Relaxed structures: I4/mmm In(101) on P-6m2 WC(11-20)

3 cells of In(101) on 2 of WC(11-20), with [13-1] along [0001]; the film is strained by +1.0% and −1.3% in the plane and +0.5% along its normal. The learned potential PET-MAD placed the film on the substrate, for up to three pairs of terminations. DFT then relaxed up to 6 Å on each side of the interface, with the rest of the substrate held and the rest of the film rigid, and the same atoms of each slab alone.

The interface (C16In15W16), relaxed in r2SCAN+rVV10:
47
Lattice="-5.6658 0 0 -2.8329 -5.0315 0 0 0 38.4" pbc="T T F"
W -5.666 -2.609 7.63
W -2.833 -2.609 7.63
C -7.081 -4.07 7.663
C -4.248 -4.07 7.663
W -5.665 -5.025 8.927
W -2.832 -5.025 8.927
C -4.25 -1.667 8.959
C -1.417 -1.667 8.959
C -7.084 -4.196 10.428
C -4.251 -4.196 10.428
W -5.666 -2.506 10.428
W -2.833 -2.506 10.428
C -4.252 -1.681 11.877
C -1.419 -1.681 11.877
W -5.665 0 11.873
W -2.832 0 11.873
C -7.082 -4.188 13.322
C -4.25 -4.188 13.323
W -5.667 -2.513 13.333
W -2.834 -2.513 13.333
W -5.665 -5.021 14.769
W -2.835 -5.021 14.769
C -4.251 -1.673 14.779
C -1.417 -1.671 14.778
C -7.083 -4.17 16.228
C -4.25 -4.176 16.239
W -5.666 -2.5 16.255
W -2.836 -2.499 16.255
C -4.254 -1.528 17.526
C -1.422 -1.548 17.545
W -5.66 -0.016 17.63
W -2.844 -0.016 17.629
In -7.089 -2.967 19.372
In -4.253 -4.254 20.02
In -4.24 -1.229 20.015
In -7.001 -2.556 22.498
In -4.171 -4.256 22.907
In -4.17 -0.85 22.929
In -6.087 -4.172 25.52
In -3.254 -2.494 25.52
In -6.087 -0.817 25.52
In -7.988 -4.183 28.162
In -5.155 -2.506 28.162
In -2.322 -0.829 28.162
In -4.226 -4.204 30.873
In -7.059 -2.526 30.873
In -4.226 -0.849 30.873

The strained slab of I4/mmm In(101) alone (In15), relaxed in r2SCAN+rVV10:
15
Lattice="-5.6658 0 0 -2.8329 -5.0315 0 0 0 24" pbc="T T F"
In -7.945 -4.133 6.507
In -5.113 -2.456 6.507
In -2.28 -0.778 6.505
In -4.179 -4.161 9.28
In -7.012 -2.483 9.28
In -4.179 -0.806 9.279
In -6.113 -4.123 11.99
In -3.28 -2.446 11.99
In -0.447 -0.768 11.99
In -2.348 -4.135 14.633
In -5.181 -2.457 14.633
In -2.348 -0.78 14.633
In -4.253 -4.155 17.343
In -1.42 -2.478 17.343
In -4.253 -0.8 17.343
